Relaxed structures from a DFT study of Al(CH3)Cl2 adsorbed on W(110)

They can include metastable forms and reference structures, such as a clean host or a free molecule. Learned potentials proposed many of the starting structures, and made any amorphous part.

A slab (AlCCl2H3W64), relaxed in rev-vdW-DF2 with the first 32 atoms held:
71
Lattice="10.9878 0 0 -3.6626 10.3594 0 0 0 25" pbc="T T F"
W 0 0 6
W 2.747 0 6
W 5.494 0 6
W 8.241 0 6
W -0.916 2.59 6
W 1.831 2.59 6
W 4.578 2.59 6
W 7.325 2.59 6
W -1.831 5.18 6
W 0.916 5.18 6
W 3.663 5.18 6
W 6.41 5.18 6
W -2.747 7.769 6
W 0 7.769 6
W 2.747 7.769 6
W 5.494 7.769 6
W 0.916 1.295 8.243
W 3.663 1.295 8.243
W 6.41 1.295 8.243
W 9.156 1.295 8.243
W 0 3.885 8.243
W 2.747 3.885 8.243
W 5.494 3.885 8.243
W 8.241 3.885 8.243
W -0.916 6.475 8.243
W 1.831 6.475 8.243
W 4.578 6.475 8.243
W 7.325 6.475 8.243
W -1.831 9.064 8.243
W 0.916 9.064 8.243
W 3.663 9.064 8.243
W 6.41 9.064 8.243
W 2.748 -0.001 10.482
W 5.49 0.004 10.492
W 8.24 0 10.492
W -0.916 2.588 10.487
W 1.817 2.588 10.482
W 4.574 2.593 10.486
W 7.32 2.592 10.492
W -1.82 5.173 10.499
W 0.924 5.173 10.497
W 3.66 5.193 10.482
W 6.411 5.179 10.482
W -2.744 7.767 10.479
W 0.011 7.761 10.499
W 2.748 7.77 10.488
W 5.499 7.771 10.485
W 7.325 10.354 10.484
W 0.918 1.282 12.642
W 9.146 1.281 12.643
W 8.209 3.874 12.642
W -0.941 6.492 12.627
W 4.591 6.476 12.641
W 0.915 9.098 12.643
W 3.672 9.079 12.643
W 3.657 1.308 12.658
W 6.405 1.298 12.663
W 2.737 3.89 12.654
W 5.479 3.885 12.659
W 7.32 6.473 12.651
W -1.832 9.07 12.651
W 6.419 9.058 12.654
W -0.012 3.853 12.758
W 1.858 6.496 12.759
Al 1.742 4.586 15.078
Cl -0.503 4.069 15.251
Cl 1.512 6.876 15.258
H 2.655 2.812 16.675
C 2.658 3.912 16.672
H 3.704 4.252 16.686
H 2.159 4.269 17.586

A slab (AlCCl2H3W64), relaxed in rev-vdW-DF2 with the first 32 atoms held:
71
Lattice="10.9878 0 0 -3.6626 10.3594 0 0 0 25" pbc="T T F"
W 0 0 6
W 2.747 0 6
W 5.494 0 6
W 8.241 0 6
W -0.916 2.59 6
W 1.831 2.59 6
W 4.578 2.59 6
W 7.325 2.59 6
W -1.831 5.18 6
W 0.916 5.18 6
W 3.663 5.18 6
W 6.41 5.18 6
W -2.747 7.769 6
W 0 7.769 6
W 2.747 7.769 6
W 5.494 7.769 6
W 0.916 1.295 8.243
W 3.663 1.295 8.243
W 6.41 1.295 8.243
W 9.156 1.295 8.243
W 0 3.885 8.243
W 2.747 3.885 8.243
W 5.494 3.885 8.243
W 8.241 3.885 8.243
W -0.916 6.475 8.243
W 1.831 6.475 8.243
W 4.578 6.475 8.243
W 7.325 6.475 8.243
W -1.831 9.064 8.243
W 0.916 9.064 8.243
W 3.663 9.064 8.243
W 6.41 9.064 8.243
W 5.493 0.002 10.509
W 8.252 0.015 10.465
W -0.915 2.591 10.484
W 1.833 2.585 10.485
W 4.581 2.589 10.505
W 7.316 2.598 10.497
W -1.831 5.18 10.493
W 0.915 5.174 10.484
W 3.67 5.178 10.489
W 6.407 5.193 10.483
W 0 7.769 10.489
W 2.733 7.769 10.476
W 5.49 7.772 10.486
W 8.237 7.771 10.493
W -0.912 10.349 10.491
W -3.659 10.358 10.482
W 9.159 1.291 12.646
W -0.937 6.463 12.645
W 1.832 6.474 12.643
W -1.857 9.059 12.641
W 0.924 1.301 12.654
W 3.624 1.331 12.662
W 6.471 1.27 12.7
W 0 3.878 12.659
W 2.697 3.926 12.653
W 5.486 3.92 12.693
W 8.249 3.886 12.651
W 4.574 6.471 12.668
W 7.316 6.461 12.659
W 3.67 9.066 12.653
W 6.399 9.061 12.657
W 0.898 9.033 12.753
Cl 5.137 2.208 14.605
Al 2.825 9.594 15.045
Cl 0.558 9.242 15.294
H 4.592 10.084 16.828
C 3.516 9.865 16.855
H 6.659 0.345 17.343
H 3.356 8.966 17.47

A slab (AlCCl2H3W64), relaxed in rev-vdW-DF2 with the first 32 atoms held:
71
Lattice="10.9878 0 0 -3.6626 10.3594 0 0 0 25" pbc="T T F"
W 0 0 6
W 2.747 0 6
W 5.494 0 6
W 8.241 0 6
W -0.916 2.59 6
W 1.831 2.59 6
W 4.578 2.59 6
W 7.325 2.59 6
W -1.831 5.18 6
W 0.916 5.18 6
W 3.663 5.18 6
W 6.41 5.18 6
W -2.747 7.769 6
W 0 7.769 6
W 2.747 7.769 6
W 5.494 7.769 6
W 0.916 1.295 8.243
W 3.663 1.295 8.243
W 6.41 1.295 8.243
W 9.156 1.295 8.243
W 0 3.885 8.243
W 2.747 3.885 8.243
W 5.494 3.885 8.243
W 8.241 3.885 8.243
W -0.916 6.475 8.243
W 1.831 6.475 8.243
W 4.578 6.475 8.243
W 7.325 6.475 8.243
W -1.831 9.064 8.243
W 0.916 9.064 8.243
W 3.663 9.064 8.243
W 6.41 9.064 8.243
W 8.235 -0.001 10.49
W 10.98 0.006 10.487
W -0.915 2.59 10.498
W 1.833 2.592 10.489
W 4.577 2.579 10.491
W 7.338 2.594 10.501
W -1.82 5.175 10.491
W 0.933 5.182 10.475
W 3.67 5.171 10.485
W 6.413 5.186 10.484
W -2.748 7.773 10.484
W -0.002 7.755 10.478
W 2.745 7.766 10.49
W 5.492 7.772 10.484
W 1.822 10.349 10.483
W -0.915 10.356 10.497
W -0.908 6.484 12.632
W 1.838 6.483 12.649
W -1.847 9.054 12.65
W 0.95 1.244 12.653
W 6.408 1.239 12.69
W 3.603 1.333 12.69
W 9.138 1.261 12.718
W 0.038 3.872 12.673
W 2.758 3.877 12.66
W 5.5 3.92 12.68
W 8.219 3.952 12.689
W 4.587 6.472 12.659
W 7.328 6.486 12.655
W 0.942 9.034 12.669
W 3.725 9.026 12.657
W 6.414 9.081 12.663
Cl 4.842 0.294 14.61
Cl 9.634 3.066 14.654
Al 6.81 2.84 14.799
C 6.84 2.662 16.748
H 7.379 1.753 17.054
H 5.812 2.597 17.135
H 7.328 3.53 17.214

A slab (AlCCl2H3W64), relaxed in rev-vdW-DF2 with the first 32 atoms held:
71
Lattice="10.9878 0 0 -3.6626 10.3594 0 0 0 25" pbc="T T F"
W 0 0 6
W 2.747 0 6
W 5.494 0 6
W 8.241 0 6
W -0.916 2.59 6
W 1.831 2.59 6
W 4.578 2.59 6
W 7.325 2.59 6
W -1.831 5.18 6
W 0.916 5.18 6
W 3.663 5.18 6
W 6.41 5.18 6
W -2.747 7.769 6
W 0 7.769 6
W 2.747 7.769 6
W 5.494 7.769 6
W 0.916 1.295 8.243
W 3.663 1.295 8.243
W 6.41 1.295 8.243
W 9.156 1.295 8.243
W 0 3.885 8.243
W 2.747 3.885 8.243
W 5.494 3.885 8.243
W 8.241 3.885 8.243
W -0.916 6.475 8.243
W 1.831 6.475 8.243
W 4.578 6.475 8.243
W 7.325 6.475 8.243
W -1.831 9.064 8.243
W 0.916 9.064 8.243
W 3.663 9.064 8.243
W 6.41 9.064 8.243
W 2.745 -0.001 10.487
W 5.483 0.009 10.499
W 8.238 0.002 10.479
W -0.917 2.591 10.482
W 1.834 2.576 10.482
W 4.569 2.596 10.497
W 7.313 2.597 10.499
W -1.826 5.178 10.492
W 0.92 5.177 10.486
W 3.676 5.182 10.482
W 6.41 5.181 10.487
W -2.746 7.769 10.492
W 0.004 7.766 10.492
W 2.746 7.77 10.482
W 5.494 7.775 10.484
W 7.32 10.358 10.484
W 0.903 1.293 12.642
W 6.435 1.277 12.627
W 8.272 3.895 12.642
W 4.576 6.487 12.642
W 7.336 6.488 12.643
W -1.841 9.05 12.643
W 0.917 9.031 12.642
W 9.162 1.296 12.651
W 0.015 3.884 12.658
W 2.756 3.878 12.654
W -0.911 6.472 12.663
W 1.837 6.461 12.658
W 3.663 9.059 12.651
W 6.4 9.071 12.654
W 3.636 1.273 12.757
W 5.505 3.917 12.758
Al 3.75 3.172 15.077
Cl 4.001 0.883 15.253
Cl 5.99 3.708 15.254
H 1.786 3.46 16.69
C 2.825 3.823 16.676
H 2.805 4.923 16.685
H 3.334 3.472 17.586

A slab (AlCCl2H3W64), relaxed in rev-vdW-DF2 with the first 32 atoms held:
71
Lattice="10.9878 0 0 -3.6626 10.3594 0 0 0 25" pbc="T T F"
W 0 0 6
W 2.747 0 6
W 5.494 0 6
W 8.241 0 6
W -0.916 2.59 6
W 1.831 2.59 6
W 4.578 2.59 6
W 7.325 2.59 6
W -1.831 5.18 6
W 0.916 5.18 6
W 3.663 5.18 6
W 6.41 5.18 6
W -2.747 7.769 6
W 0 7.769 6
W 2.747 7.769 6
W 5.494 7.769 6
W 0.916 1.295 8.243
W 3.663 1.295 8.243
W 6.41 1.295 8.243
W 9.156 1.295 8.243
W 0 3.885 8.243
W 2.747 3.885 8.243
W 5.494 3.885 8.243
W 8.241 3.885 8.243
W -0.916 6.475 8.243
W 1.831 6.475 8.243
W 4.578 6.475 8.243
W 7.325 6.475 8.243
W -1.831 9.064 8.243
W 0.916 9.064 8.243
W 3.663 9.064 8.243
W 6.41 9.064 8.243
W 5.491 0.003 10.484
W 8.227 0.01 10.497
W 10.981 0.001 10.487
W -0.913 2.589 10.491
W 1.828 2.588 10.491
W 4.593 2.597 10.49
W 7.315 2.595 10.498
W -1.826 5.176 10.491
W 0.927 5.171 10.499
W 3.665 5.173 10.499
W 6.419 5.185 10.481
W 0.003 7.766 10.488
W 2.745 7.771 10.485
W 5.492 7.774 10.486
W 8.238 7.763 10.491
W -0.937 10.342 10.453
W 3.637 1.238 12.602
W 9.176 1.306 12.642
W 8.249 3.904 12.643
W 4.586 6.514 12.63
W -1.835 9.072 12.644
W 3.654 9.058 12.644
W 0.92 1.295 12.665
W 0.021 3.892 12.665
W 2.741 3.907 12.723
W 5.526 3.893 12.682
W -0.908 6.474 12.662
W 1.839 6.484 12.663
W 7.334 6.487 12.651
W 0.915 9.044 12.657
W 6.413 9.074 12.658
W 6.396 1.295 12.779
Cl 4.244 3.974 14.915
Al 4.493 1.482 15.079
Cl 6.777 1.251 15.312
C 3.709 1.074 16.824
H 2.64 1.331 16.83
H 0.142 10.356 17.029
H 4.212 1.627 17.632

A slab (AlCCl2H3W64), relaxed in rev-vdW-DF2 with the first 32 atoms held:
71
Lattice="10.9878 0 0 -3.6626 10.3594 0 0 0 25" pbc="T T F"
W 0 0 6
W 2.747 0 6
W 5.494 0 6
W 8.241 0 6
W -0.916 2.59 6
W 1.831 2.59 6
W 4.578 2.59 6
W 7.325 2.59 6
W -1.831 5.18 6
W 0.916 5.18 6
W 3.663 5.18 6
W 6.41 5.18 6
W -2.747 7.769 6
W 0 7.769 6
W 2.747 7.769 6
W 5.494 7.769 6
W 0.916 1.295 8.243
W 3.663 1.295 8.243
W 6.41 1.295 8.243
W 9.156 1.295 8.243
W 0 3.885 8.243
W 2.747 3.885 8.243
W 5.494 3.885 8.243
W 8.241 3.885 8.243
W -0.916 6.475 8.243
W 1.831 6.475 8.243
W 4.578 6.475 8.243
W 7.325 6.475 8.243
W -1.831 9.064 8.243
W 0.916 9.064 8.243
W 3.663 9.064 8.243
W 6.41 9.064 8.243
W 5.494 0.017 10.477
W 1.827 2.585 10.476
W 4.572 2.598 10.484
W 7.329 2.59 10.5
W 10.063 2.581 10.486
W 0.925 5.186 10.498
W 3.669 5.189 10.481
W 6.416 5.177 10.484
W 9.157 5.17 10.495
W -2.743 7.762 10.487
W 0 7.767 10.5
W 2.737 7.777 10.495
W 5.497 7.768 10.483
W 4.579 10.344 10.481
W -0.909 10.356 10.487
W 7.321 10.354 10.489
W 0.977 1.266 12.649
W 6.396 1.284 12.641
W 4.589 6.474 12.646
W 3.675 9.07 12.637
W 3.665 1.291 12.663
W 9.171 1.279 12.68
W -0.019 3.84 12.691
W 2.754 3.872 12.692
W 5.49 3.874 12.656
W 8.172 3.931 12.687
W -0.932 6.484 12.688
W 1.895 6.46 12.695
W 7.344 6.484 12.658
W -1.874 9.087 12.655
W 0.906 9.091 12.683
W 6.414 9.079 12.66
Cl 9.407 2.949 14.61
Cl 0.592 7.49 14.642
Al 1.408 4.641 14.833
C 1.089 4.731 16.762
H 0.069 5.087 16.977
H 1.203 3.732 17.208
H 1.802 5.409 17.255
